Relaxed point defects in B4C (Cm)

Each is one defect in a periodic cell, named by the atoms that it adds and removes. Nearby atoms may have rearranged, and its site needn't be the most stable one. Unless it was free, the lattice is the bulk crystal's, which may come from another functional.

V in place of one B atom (B95C24V, charge +2), loosely relaxed in r2SCAN:
120
Lattice="-4.8624 0 8.8413 -8.7532 -5.5942 -0.0008 8.7532 -5.5942 0.0008" pbc="T T T"
B 0.839 -9.725 0.509
B -3.465 -6.964 0.497
B 0.886 -7.028 0.523
B 5.236 -6.963 0.529
B -3.464 -4.233 0.495
B 0.883 -4.168 0.522
B 5.239 -4.234 0.528
B 0.844 -1.471 0.51
B -2.005 -9.295 1.337
B -1.955 -7.505 1.321
B -6.464 -6.498 1.339
B -6.464 -4.7 1.336
B -1.955 -3.692 1.321
B -2.004 -1.903 1.336
B -0.598 -10.278 1.423
B -0.553 -6.503 1.429
B 2.385 -6.503 1.357
B -0.553 -4.691 1.426
B 2.387 -4.698 1.352
B -0.597 -0.915 1.424
B -4.906 -7.486 1.451
B 3.803 -7.496 1.457
B -4.907 -3.71 1.454
B 3.804 -3.7 1.458
B 0.881 -9.741 2.273
B -3.332 -6.976 2.276
B 0.948 -7.017 2.275
B 5.328 -6.968 2.28
B -3.33 -4.221 2.274
B 0.948 -4.178 2.274
B 5.329 -4.228 2.28
B 0.884 -1.452 2.273
V -4.939 -5.594 2.626
B -2.528 -8.41 2.806
B -7.07 -5.596 2.82
B 1.825 -5.597 2.799
B -2.528 -2.786 2.806
B -4.324 -8.405 2.943
B -8.798 -5.599 2.912
B 0.03 -5.597 2.911
B -4.328 -2.792 2.943
C 1.073 -8.393 3.1
C -3.145 -5.597 3.082
C 5.44 -5.599 3.105
C 1.073 -2.803 3.099
B -0.26 -8.374 3.607
B 4.099 -5.597 3.597
B -0.26 -2.82 3.607
C -1.602 -8.394 4.097
C -6.04 -5.596 4.108
C 2.762 -5.596 4.092
C -1.602 -2.798 4.097
C -5.068 -8.389 4.403
C -9.481 -5.596 4.403
B -2.421 -5.599 4.444
C -0.686 -5.594 4.409
B 6.306 -5.598 4.434
B -6.805 -2.8 4.418
C -5.068 -2.803 4.405
B 1.948 -2.802 4.418
B -5.92 -6.961 4.928
B -5.914 -4.231 4.929
B 2.818 -4.238 4.949
B -1.569 -9.755 4.955
B -1.553 -7.036 4.959
B 2.814 -6.956 4.95
B -1.553 -4.159 4.958
B -1.566 -1.439 4.955
B -4.428 -9.293 5.773
B -7.38 -7.477 5.843
B -4.421 -7.486 5.762
B -8.809 -6.497 5.765
B -0.043 -6.498 5.771
B -8.809 -4.699 5.763
B -0.042 -4.697 5.771
B -7.38 -3.717 5.844
B -4.422 -3.71 5.766
B -4.43 -1.905 5.772
B -3.01 -10.28 5.862
B 1.373 -7.491 5.851
B -3.004 -6.505 5.859
B -3.005 -4.688 5.857
B 1.376 -3.703 5.854
B -3.011 -0.913 5.864
B -1.49 -9.769 6.7
B -5.86 -6.962 6.686
B -1.481 -7.019 6.702
B 2.883 -6.976 6.694
B -5.861 -4.232 6.685
B -1.482 -4.174 6.702
B 2.889 -4.219 6.693
B -1.489 -1.425 6.7
B -4.995 -8.385 7.207
B -9.365 -5.597 7.213
B -0.609 -5.597 7.218
B -4.997 -2.809 7.208
B -6.784 -8.39 7.315
B -11.161 -5.598 7.326
B -2.403 -5.597 7.331
B -6.786 -2.807 7.315
C -1.353 -8.399 7.526
C -5.712 -5.598 7.515
C 3.007 -5.596 7.515
C -1.356 -2.794 7.529
B -2.709 -8.375 7.961
B -7.059 -5.598 7.964
B 1.66 -5.598 7.982
B -2.711 -2.821 7.962
C -4.041 -8.382 8.493
C -8.397 -5.598 8.493
C 0.328 -5.6 8.52
C -4.044 -2.811 8.493
B -9.238 -8.387 8.834
C -7.506 -8.397 8.804
C -11.916 -5.595 8.804
B -4.85 -5.599 8.837
C -3.116 -5.598 8.819
B 3.873 -5.599 8.827
B -9.237 -2.809 8.832
C -7.506 -2.796 8.804

V in place of one B atom (B95C24V, atomic moments summing to 1.7 μB), loosely relaxed in r2SCAN:
120
Lattice="-4.8624 0 8.8413 -8.7532 -5.5942 -0.0008 8.7532 -5.5942 0.0008" pbc="T T T"
B -4.37 -8.378 0.003
B -4.372 -2.809 0.003
B 0.848 -9.734 0.531
B -3.462 -6.961 0.517
B 0.895 -7.024 0.526
B 5.242 -6.956 0.529
B -3.459 -4.225 0.517
B 0.891 -4.16 0.526
B 5.245 -4.229 0.53
B 0.854 -1.45 0.53
B -1.998 -9.302 1.333
B -1.95 -7.513 1.316
B -1.953 -3.675 1.315
B -1.998 -1.886 1.332
B -0.599 -10.279 1.417
B -4.919 -7.488 1.45
B -6.43 -6.505 1.362
B -0.547 -6.502 1.426
B 2.395 -6.495 1.357
B -6.427 -4.682 1.36
B -0.548 -4.682 1.424
B 2.395 -4.692 1.355
B -4.924 -3.7 1.45
B -0.598 -0.906 1.421
B 3.813 -7.493 1.457
B 3.815 -3.692 1.458
B 0.879 -9.749 2.28
B 0.954 -7.012 2.276
B 5.336 -6.967 2.282
B -3.285 -6.948 2.285
B -3.285 -4.238 2.283
B 0.952 -4.172 2.277
B 5.337 -4.217 2.284
B 0.881 -1.436 2.28
V -4.965 -5.6 2.691
B -2.52 -8.407 2.794
B 1.828 -5.591 2.799
B -2.523 -2.778 2.793
B -4.316 -8.38 2.929
B -8.807 -5.593 2.907
B -7.101 -5.591 2.898
B 0.033 -5.593 2.912
B -4.318 -2.806 2.928
C -3.068 -5.591 3.038
C 1.075 -8.381 3.106
C 5.452 -5.593 3.107
C 1.075 -2.803 3.106
B -0.26 -8.382 3.596
B 4.109 -5.593 3.585
B -0.26 -2.805 3.597
C -1.597 -8.394 4.098
C 2.773 -5.592 4.09
C -1.598 -2.791 4.097
C -6.183 -5.592 4.169
B -6.803 -8.39 4.427
C -5.064 -8.372 4.402
C -9.483 -5.592 4.407
B -2.426 -5.594 4.422
C -0.673 -5.592 4.417
B 6.308 -5.594 4.44
B -6.803 -2.796 4.427
C -5.064 -2.81 4.402
B 2.823 -6.956 4.948
B -5.948 -6.937 4.941
B -5.947 -4.248 4.941
B 2.825 -4.229 4.947
B -1.566 -9.751 4.961
B -1.546 -7.025 4.955
B -1.546 -4.16 4.957
B -1.563 -1.434 4.96
B -4.424 -9.283 5.774
B -4.426 -7.477 5.762
B -8.807 -6.495 5.775
B -0.037 -6.493 5.779
B -8.807 -4.693 5.774
B -3 -4.684 5.849
B -0.037 -4.695 5.777
B -4.427 -3.711 5.764
B -4.425 -1.904 5.771
B -3.01 -10.277 5.866
B -7.383 -7.49 5.861
B 1.381 -7.477 5.859
B -2.999 -6.499 5.852
B -7.383 -3.693 5.863
B 1.382 -3.708 5.861
B -3.01 -0.909 5.868
B -1.49 -9.766 6.706
B -5.864 -6.967 6.695
B -1.48 -7.015 6.699
B 2.894 -6.967 6.694
B -5.864 -4.219 6.694
B -1.48 -4.169 6.7
B 2.897 -4.219 6.694
B -1.489 -1.42 6.706
B -4.987 -8.384 7.211
B -9.365 -5.592 7.222
B -0.606 -5.593 7.22
B -4.988 -2.801 7.211
B -6.779 -8.4 7.323
B -11.167 -5.593 7.335
B -2.399 -5.594 7.324
B -6.781 -2.786 7.322
C -1.354 -8.391 7.529
C -5.716 -5.593 7.522
C 3.015 -5.593 7.518
C -1.352 -2.794 7.531
B -2.7 -8.387 7.995
B -7.06 -5.592 7.983
B 1.669 -5.592 7.993
B -2.699 -2.799 7.994
C -4.038 -8.384 8.504
C -8.396 -5.592 8.5
C 0.332 -5.592 8.517
C -4.038 -2.799 8.503
C -7.494 -8.404 8.809
C -11.909 -5.589 8.817
B -4.842 -5.593 8.838
C -3.107 -5.591 8.819
B 3.88 -5.592 8.838
C -7.497 -2.777 8.807

V in place of one B atom (B95C24V, charge -2, atomic moments summing to 1.7 μB), loosely relaxed in r2SCAN:
120
Lattice="-4.8624 0 8.8413 -8.7532 -5.5942 -0.0008 8.7532 -5.5942 0.0008" pbc="T T T"
B -4.369 -8.37 0.013
B 0.014 -5.598 0.004
B 8.69 -5.603 0.001
B 0.691 -9.714 0.539
B -3.473 -6.959 0.537
B 0.881 -7.043 0.531
B 5.273 -6.936 0.527
B 0.886 -4.16 0.525
B 5.233 -4.222 0.541
B 0.847 -1.442 0.528
B -3.535 -4.224 0.58
B -6.506 -4.608 1.16
B -5.192 -3.551 1.172
B -1.977 -7.5 1.342
B 2.395 -6.462 1.333
B -1.941 -3.666 1.328
B -1.984 -1.895 1.347
B -0.65 -10.312 1.44
B -2.023 -9.304 1.358
B 3.829 -7.432 1.403
B -6.421 -6.502 1.356
B -0.554 -6.499 1.443
B -0.547 -4.679 1.429
B 2.385 -4.676 1.352
B -0.604 -0.92 1.436
B -4.95 -7.472 1.451
B 3.805 -3.684 1.464
B 0.874 -9.77 2.259
B 0.959 -7.009 2.277
B -3.338 -6.939 2.321
B -3.155 -4.279 2.34
B 0.951 -4.169 2.28
B 5.315 -4.222 2.291
B -3.437 -1.402 2.283
B 0.892 -1.435 2.277
V -4.941 -5.3 2.412
B -2.549 -8.404 2.809
B 1.829 -5.588 2.797
B -2.511 -2.789 2.792
B -4.337 -8.371 2.935
B -8.756 -5.599 2.923
B -7.034 -5.621 2.896
B 0.036 -5.593 2.921
B -4.359 -2.888 2.874
C 1.073 -8.392 3.093
C -3.073 -5.618 3.078
C 5.455 -5.609 3.112
C 1.086 -2.806 3.108
B -0.266 -8.392 3.575
B 4.112 -5.608 3.582
B -0.26 -2.789 3.566
C -1.596 -8.394 4.1
C -6.059 -5.604 4.106
C 2.776 -5.592 4.088
C -1.585 -2.791 4.105
B -6.793 -8.384 4.433
C -5.062 -8.376 4.41
B -11.181 -5.598 4.434
C -9.457 -5.594 4.418
B -2.436 -5.607 4.445
C -0.668 -5.593 4.43
B -6.804 -2.818 4.42
C -5.074 -2.828 4.378
B 2.822 -6.969 4.936
B -5.916 -6.922 4.924
B -5.935 -4.284 4.922
B -1.557 -9.752 4.968
B -1.543 -7.029 4.972
B -1.541 -4.164 4.963
B 2.835 -4.224 4.954
B -1.545 -1.436 4.962
B -4.423 -3.717 5.747
B -4.408 -9.285 5.78
B -4.408 -7.483 5.766
B -8.796 -6.497 5.792
B -0.043 -6.504 5.794
B -8.807 -4.695 5.789
B -0.032 -4.699 5.786
B -4.421 -1.911 5.751
B -3.001 -10.279 5.858
B -7.359 -7.486 5.866
B 1.383 -7.492 5.854
B -2.993 -6.505 5.867
B -2.995 -4.688 5.852
B -7.373 -3.709 5.861
B 1.393 -3.702 5.869
B -3.001 -0.913 5.851
B -5.838 -9.808 6.699
B -1.496 -9.75 6.724
B -5.844 -6.973 6.695
B -1.504 -7.039 6.719
B 2.898 -6.978 6.679
B -5.857 -4.227 6.684
B -1.479 -4.175 6.707
B -1.489 -1.419 6.71
B -4.917 -8.379 7.225
B -9.373 -5.59 7.233
B -0.613 -5.599 7.224
B -4.977 -2.806 7.193
B -6.75 -8.398 7.333
B -11.195 -5.593 7.317
B -2.403 -5.605 7.327
B -6.766 -2.795 7.317
C -1.374 -8.381 7.532
C -5.729 -5.596 7.531
C 2.994 -5.607 7.501
C -1.354 -2.796 7.538
B -7.073 -5.576 8.006
B 1.654 -5.58 7.978
B -2.696 -2.791 8.018
B -2.502 -8.617 8.521
C -4.013 -8.4 8.537
C -8.411 -5.585 8.52
C 0.333 -5.57 8.521
C -4.044 -2.798 8.499
C -7.49 -8.406 8.821
B -0.399 -8.351 8.759
C -11.973 -5.609 8.779
C -3.118 -5.588 8.818
C -7.468 -2.771 8.806

V in place of one B atom (B95C24V, charge -4, atomic moments summing to 1.6 μB), loosely relaxed in r2SCAN:
120
Lattice="-4.8624 0 8.8413 -8.7532 -5.5942 -0.0008 8.7532 -5.5942 0.0008" pbc="T T T"
B 0.02 -5.593 0.006
B 8.646 -5.594 0.002
B 0.702 -9.727 0.538
B 0.882 -7.044 0.532
B 5.254 -6.951 0.537
B 5.26 -4.235 0.541
B 0.88 -4.14 0.531
B 0.703 -1.46 0.535
B -3.584 -6.891 0.624
B -3.592 -4.294 0.628
B -5.164 -7.588 1.213
B -6.503 -6.549 1.204
B -6.506 -4.655 1.208
B -5.18 -3.598 1.199
B -1.973 -7.495 1.322
B 2.392 -6.48 1.333
B 2.394 -4.702 1.335
B -1.975 -3.692 1.324
B -2.009 -9.286 1.36
B 3.814 -7.465 1.418
B -0.551 -6.503 1.439
B -0.552 -4.68 1.436
B 3.82 -3.718 1.425
B -2.011 -1.9 1.357
B -0.658 -10.293 1.455
B -0.659 -0.893 1.457
B 0.865 -9.761 2.257
B 0.959 -7.011 2.276
B 5.311 -6.984 2.281
B -3.226 -6.895 2.345
V -4.918 -5.595 2.268
B -3.221 -4.29 2.345
B 0.958 -4.172 2.277
B 5.318 -4.202 2.281
B 0.865 -1.425 2.256
B -2.559 -8.384 2.801
B 1.832 -5.591 2.793
B -2.563 -2.801 2.801
B -4.379 -8.292 2.875
B -8.735 -5.595 2.934
B -7.012 -5.593 2.874
B 0.036 -5.592 2.921
B -4.38 -2.895 2.873
C 1.074 -8.387 3.097
C -3.07 -5.592 3.124
C 5.475 -5.59 3.099
C 1.076 -2.798 3.098
B -0.282 -8.398 3.531
B 4.126 -5.596 3.547
B -0.282 -2.786 3.53
C -1.596 -8.387 4.101
C -6.032 -5.594 4.075
C 2.791 -5.593 4.077
C -1.598 -2.795 4.098
B -6.8 -8.367 4.425
C -5.071 -8.357 4.38
B -11.171 -5.595 4.426
C -9.443 -5.592 4.425
C -0.661 -5.59 4.44
B -6.801 -2.818 4.425
C -5.073 -2.829 4.377
B -2.418 -5.592 4.473
B 2.836 -6.971 4.934
B -5.916 -6.902 4.916
B -5.916 -4.285 4.913
B 2.841 -4.214 4.933
B -1.548 -9.747 4.964
B -1.529 -7.026 4.979
B -1.529 -4.156 4.98
B -1.542 -1.438 4.964
B -4.403 -1.911 5.748
B -2.996 -10.276 5.841
B -4.402 -9.278 5.754
B -4.403 -7.474 5.751
B -8.8 -6.497 5.8
B -0.032 -6.499 5.806
B -8.801 -4.692 5.797
B -0.033 -4.686 5.803
B -4.407 -3.716 5.752
B -2.996 -0.911 5.842
B -7.354 -7.479 5.869
B 1.4 -7.492 5.86
B -2.981 -6.501 5.87
B -2.982 -4.681 5.866
B -7.356 -3.707 5.87
B 1.401 -3.693 5.862
B -5.825 -9.802 6.676
B -1.5 -9.749 6.721
B -5.837 -6.969 6.695
B -1.493 -7.035 6.727
B -5.84 -4.218 6.692
B -1.495 -4.146 6.729
B -5.828 -1.385 6.675
B -1.497 -1.437 6.723
B -4.898 -8.379 7.21
B -9.388 -5.592 7.231
B -0.613 -5.59 7.233
B -4.905 -2.807 7.207
B -6.728 -8.407 7.328
B -11.217 -5.593 7.303
B -2.402 -5.593 7.33
B -6.731 -2.782 7.325
C -1.363 -8.384 7.539
C -5.743 -5.594 7.543
C 2.976 -5.595 7.483
C -1.363 -2.798 7.547
B 1.642 -5.587 7.98
B -7.086 -5.588 8.057
B -2.481 -8.602 8.537
C -3.999 -8.405 8.538
C -8.442 -5.588 8.514
C 0.329 -5.59 8.534
C -4.007 -2.78 8.532
B -2.493 -2.578 8.535
B -9.125 -8.387 8.77
C -7.445 -8.443 8.807
C -12.028 -5.592 8.763
C -3.118 -5.59 8.819
B -9.127 -2.801 8.764
C -7.448 -2.737 8.804

V in place of one B atom (B95C24V, charge -3, atomic moments summing to 0.9 μB), loosely relaxed in r2SCAN:
120
Lattice="-4.8624 0 8.8413 -8.7532 -5.5942 -0.0008 8.7532 -5.5942 0.0008" pbc="T T T"
B 0.008 -5.597 0.003
B 0.692 -9.726 0.531
B 0.876 -7.047 0.526
B 5.252 -6.951 0.534
B 5.255 -4.245 0.536
B 0.874 -4.146 0.526
B 0.696 -1.465 0.528
B -3.541 -6.955 0.587
B -3.538 -4.239 0.585
B -5.172 -7.605 1.2
B -6.511 -6.562 1.197
B -6.509 -4.632 1.19
B -5.167 -3.595 1.203
B -1.96 -7.511 1.343
B 2.384 -6.486 1.328
B 2.385 -4.711 1.327
B -1.961 -3.686 1.343
B -0.658 -10.299 1.449
B -2.012 -9.293 1.36
B 3.813 -7.461 1.414
B -0.552 -6.507 1.44
B -0.552 -4.686 1.438
B 3.816 -3.735 1.416
B -2.012 -1.905 1.358
B -0.659 -0.896 1.451
V -4.903 -5.599 2.23
B 0.865 -9.764 2.251
B 0.955 -7.016 2.273
B 5.306 -6.988 2.279
B -3.223 -6.907 2.337
B -3.22 -4.289 2.339
B 0.954 -4.177 2.274
B 5.309 -4.206 2.28
B 0.862 -1.43 2.252
B -2.557 -8.397 2.803
B 1.829 -5.596 2.79
B -2.558 -2.799 2.803
B -4.379 -8.304 2.873
B -8.733 -5.598 2.928
B -6.997 -5.599 2.85
B 0.036 -5.596 2.921
B -4.381 -2.892 2.872
C 1.071 -8.392 3.091
C -3.07 -5.598 3.104
C 5.459 -5.598 3.106
C 1.073 -2.801 3.091
B -0.28 -8.4 3.541
B -0.278 -2.792 3.542
B 4.116 -5.598 3.569
C -6.002 -5.6 4.04
C -1.598 -8.396 4.1
C 2.779 -5.597 4.079
C -1.599 -2.797 4.098
B -6.803 -8.372 4.417
C -5.076 -8.36 4.376
B -11.173 -5.599 4.427
C -9.444 -5.595 4.423
C -0.67 -5.595 4.432
B -6.805 -2.824 4.418
C -5.077 -2.833 4.375
B -2.428 -5.597 4.465
B 2.828 -6.977 4.934
B -5.911 -6.908 4.9
B -5.908 -4.288 4.898
B 2.831 -4.217 4.933
B -1.55 -9.753 4.965
B -1.539 -7.033 4.974
B -1.536 -4.161 4.976
B -1.545 -1.443 4.965
B -4.407 -7.478 5.746
B -4.409 -3.721 5.749
B -4.408 -1.918 5.748
B -2.999 -10.28 5.841
B -4.408 -9.281 5.753
B -8.802 -6.502 5.798
B -0.041 -6.506 5.798
B -8.803 -4.697 5.796
B -0.041 -4.691 5.796
B -2.998 -0.917 5.843
B -7.358 -7.477 5.855
B 1.391 -7.5 5.854
B -2.989 -6.506 5.864
B -2.989 -4.687 5.86
B -7.358 -3.717 5.857
B 1.392 -3.694 5.857
B -5.837 -9.803 6.675
B -1.502 -9.755 6.723
B -5.842 -6.969 6.681
B -1.502 -7.039 6.721
B -5.843 -4.226 6.68
B -1.503 -4.154 6.724
B -5.838 -1.393 6.676
B -1.5 -1.442 6.722
B -4.912 -8.379 7.204
B -9.385 -5.598 7.233
B -0.621 -5.596 7.226
B -4.913 -2.815 7.204
B -6.739 -8.397 7.318
B -11.216 -5.598 7.304
B -2.409 -5.599 7.324
B -6.74 -2.801 7.317
C -1.378 -8.387 7.539
C -5.749 -5.598 7.532
C 2.975 -5.598 7.48
C -1.376 -2.806 7.543
B -7.09 -5.597 8.036
B 1.637 -5.597 7.96
B -2.512 -8.608 8.516
C -4.019 -8.406 8.529
C -8.436 -5.597 8.536
C 0.329 -5.596 8.523
C -4.02 -2.786 8.529
B -2.51 -2.588 8.525
B -9.146 -8.414 8.764
C -7.465 -8.413 8.806
C -12.02 -5.596 8.762
C -3.127 -5.596 8.812
B 3.783 -5.597 8.838
B -9.15 -2.782 8.763
C -7.467 -2.779 8.804

V in place of one B atom (B95C24V, charge -1, atomic moments summing to 0.9 μB), loosely relaxed in r2SCAN:
120
Lattice="-4.8624 0 8.8413 -8.7532 -5.5942 -0.0008 8.7532 -5.5942 0.0008" pbc="T T T"
B -4.37 -8.374 0.01
B 0.012 -5.599 0.002
B 8.69 -5.599 0.005
B 0.688 -9.711 0.534
B -3.463 -6.963 0.525
B 0.881 -7.043 0.532
B 5.276 -6.935 0.527
B 0.882 -4.161 0.524
B 5.236 -4.222 0.539
B 0.861 -1.444 0.517
B -3.522 -4.221 0.565
B -6.501 -4.588 1.165
B -5.161 -3.561 1.193
B -1.973 -7.498 1.349
B 2.394 -6.464 1.335
B -1.945 -3.669 1.326
B -1.984 -1.896 1.348
B -0.644 -10.311 1.441
B -2.022 -9.3 1.36
B 3.83 -7.435 1.407
B -6.444 -6.496 1.368
B -0.554 -6.499 1.444
B -0.551 -4.682 1.429
B 2.382 -4.677 1.352
B -0.594 -0.93 1.442
B -4.928 -7.465 1.457
B 3.803 -3.686 1.461
B 0.878 -9.767 2.263
B -3.357 -6.959 2.315
B 0.958 -7.009 2.278
B -3.173 -4.267 2.337
B 0.948 -4.17 2.28
B 5.312 -4.223 2.292
B -3.432 -1.396 2.281
B 0.893 -1.442 2.286
V -4.914 -5.339 2.428
B -2.547 -8.404 2.816
B 1.829 -5.588 2.797
B -2.514 -2.787 2.795
B -4.339 -8.382 2.942
B -8.763 -5.593 2.924
B -7.039 -5.625 2.871
B 0.035 -5.594 2.92
B -4.362 -2.882 2.879
C 1.07 -8.393 3.094
C -3.107 -5.602 3.09
C 5.451 -5.608 3.113
C 1.082 -2.807 3.111
B -0.264 -8.383 3.591
B 4.109 -5.608 3.592
B -0.262 -2.801 3.58
C -1.598 -8.394 4.104
C -6.022 -5.597 4.08
C 2.771 -5.591 4.089
C -1.591 -2.792 4.106
B -6.793 -8.385 4.432
C -5.065 -8.38 4.41
B -11.184 -5.596 4.437
C -9.461 -5.592 4.419
B -2.425 -5.613 4.448
C -0.674 -5.592 4.426
B -6.806 -2.815 4.419
C -5.076 -2.824 4.379
B 2.819 -6.966 4.937
B -5.912 -6.927 4.916
B -5.929 -4.272 4.918
B -1.559 -9.751 4.971
B -1.547 -7.034 4.977
B -1.543 -4.163 4.964
B 2.832 -4.226 4.956
B -1.548 -1.436 4.962
B -4.423 -3.715 5.747
B -4.409 -9.286 5.78
B -4.408 -7.483 5.763
B -8.796 -6.496 5.787
B -0.046 -6.504 5.792
B -8.807 -4.694 5.788
B -0.034 -4.698 5.785
B -4.422 -1.909 5.751
B -3.001 -10.277 5.863
B -7.36 -7.48 5.861
B 1.38 -7.491 5.853
B -2.995 -6.507 5.868
B -2.998 -4.688 5.851
B -7.373 -3.712 5.857
B 1.391 -3.7 5.869
B -3.002 -0.912 5.856
B -5.84 -9.806 6.699
B -1.495 -9.75 6.727
B -5.844 -6.969 6.69
B -1.505 -7.038 6.723
B 2.897 -6.976 6.679
B -5.856 -4.228 6.681
B -1.481 -4.176 6.707
B -1.487 -1.419 6.709
B -4.92 -8.378 7.223
B -9.371 -5.591 7.231
B -0.614 -5.6 7.225
B -4.981 -2.805 7.193
B -6.751 -8.393 7.33
B -11.186 -5.593 7.323
B -2.406 -5.606 7.329
B -6.765 -2.796 7.314
C -1.374 -8.382 7.538
C -5.726 -5.595 7.526
C 2.999 -5.605 7.505
C -1.352 -2.794 7.537
B -7.07 -5.576 7.996
B 1.655 -5.581 7.971
B -2.703 -2.808 7.985
B -2.511 -8.612 8.507
C -4.017 -8.399 8.535
C -8.407 -5.586 8.519
C 0.335 -5.571 8.519
C -4.042 -2.8 8.494
C -7.495 -8.398 8.819
B -0.398 -8.352 8.762
C -11.963 -5.61 8.792
C -3.121 -5.589 8.819
C -7.467 -2.773 8.804

V in place of one B atom (B95C24V, charge +1, atomic moments summing to 0.9 μB), loosely relaxed in r2SCAN:
120
Lattice="-4.8624 0 8.8413 -8.7532 -5.5942 -0.0008 8.7532 -5.5942 0.0008" pbc="T T T"
B 0.831 -9.725 0.511
B -3.462 -6.971 0.502
B 0.885 -7.026 0.52
B 5.24 -6.957 0.525
B -3.46 -4.224 0.501
B 0.882 -4.166 0.519
B 5.244 -4.237 0.524
B 0.834 -1.467 0.511
B -2.005 -9.303 1.334
B -1.955 -7.512 1.323
B -6.474 -6.507 1.336
B -6.475 -4.69 1.333
B 2.387 -4.697 1.348
B -1.954 -3.679 1.322
B -2.006 -1.891 1.332
B -0.601 -10.28 1.421
B -4.909 -7.501 1.44
B 3.806 -7.491 1.448
B -0.554 -6.504 1.425
B 2.386 -6.498 1.351
B -0.554 -4.687 1.422
B -4.911 -3.691 1.443
B 3.807 -3.703 1.448
B -0.601 -0.91 1.422
B 0.878 -9.746 2.274
B -3.315 -6.98 2.281
B 0.949 -7.016 2.271
B 5.327 -6.967 2.277
B -3.307 -4.216 2.279
B 0.947 -4.175 2.271
B 5.329 -4.226 2.277
B 0.879 -1.445 2.274
V -4.928 -5.594 2.539
B -2.524 -8.415 2.798
B -7.063 -5.595 2.843
B 1.824 -5.595 2.793
B -2.523 -2.777 2.797
B -4.327 -8.388 2.937
B -8.793 -5.597 2.91
B 0.029 -5.596 2.907
B -4.33 -2.807 2.936
C 1.072 -8.389 3.098
C -3.137 -5.595 3.075
C 5.442 -5.598 3.104
C 1.072 -2.803 3.098
B -0.26 -8.378 3.603
B 4.1 -5.596 3.591
B -0.259 -2.814 3.604
C -1.6 -8.397 4.096
C -6.034 -5.596 4.101
C 2.763 -5.595 4.086
C -1.6 -2.793 4.096
B -6.804 -8.389 4.418
C -5.071 -8.381 4.401
C -9.48 -5.594 4.404
B -2.424 -5.598 4.433
C -0.685 -5.593 4.407
B 6.305 -5.597 4.434
B -6.804 -2.805 4.417
C -5.07 -2.808 4.4
B 2.815 -6.958 4.944
B -5.936 -6.939 4.922
B -5.93 -4.252 4.921
B 2.818 -4.232 4.943
B -1.568 -9.755 4.956
B -1.554 -7.033 4.954
B -1.553 -4.16 4.955
B -1.565 -1.437 4.955
B -4.431 -9.29 5.769
B -7.381 -7.481 5.846
B -4.43 -7.483 5.753
B 1.373 -7.487 5.849
B -8.808 -6.497 5.768
B -0.044 -6.497 5.77
B -8.808 -4.697 5.766
B -3.008 -4.687 5.849
B -0.043 -4.697 5.771
B -7.38 -3.71 5.847
B -4.429 -3.71 5.757
B -4.431 -1.904 5.766
B -3.012 -10.278 5.861
B -3.007 -6.505 5.851
B 1.375 -3.704 5.852
B -3.012 -0.912 5.864
B -1.491 -9.768 6.701
B -5.867 -6.964 6.681
B -1.485 -7.018 6.696
B 2.884 -6.973 6.688
B -5.866 -4.228 6.68
B -1.486 -4.174 6.698
B 2.888 -4.219 6.688
B -1.49 -1.423 6.7
B -4.997 -8.384 7.202
B -9.365 -5.595 7.216
B -0.613 -5.596 7.215
B -4.998 -2.806 7.202
B -6.785 -8.395 7.313
B -11.164 -5.596 7.327
B -2.407 -5.597 7.323
B -6.786 -2.799 7.312
C -1.357 -8.396 7.525
C -5.719 -5.596 7.513
C 3.007 -5.595 7.512
C -1.359 -2.795 7.527
B -2.711 -8.374 7.964
B -7.064 -5.597 7.967
B 1.66 -5.598 7.976
B -2.713 -2.817 7.965
C -4.045 -8.381 8.491
C -8.399 -5.596 8.498
C 0.328 -5.597 8.51
C -4.048 -2.809 8.49
C -7.504 -8.4 8.801
C -11.924 -5.594 8.802
B -4.853 -5.597 8.833
C -3.118 -5.595 8.815
B 3.869 -5.597 8.827
B -9.237 -2.802 8.834
C -7.504 -2.791 8.801
B -0.484 -2.798 8.836
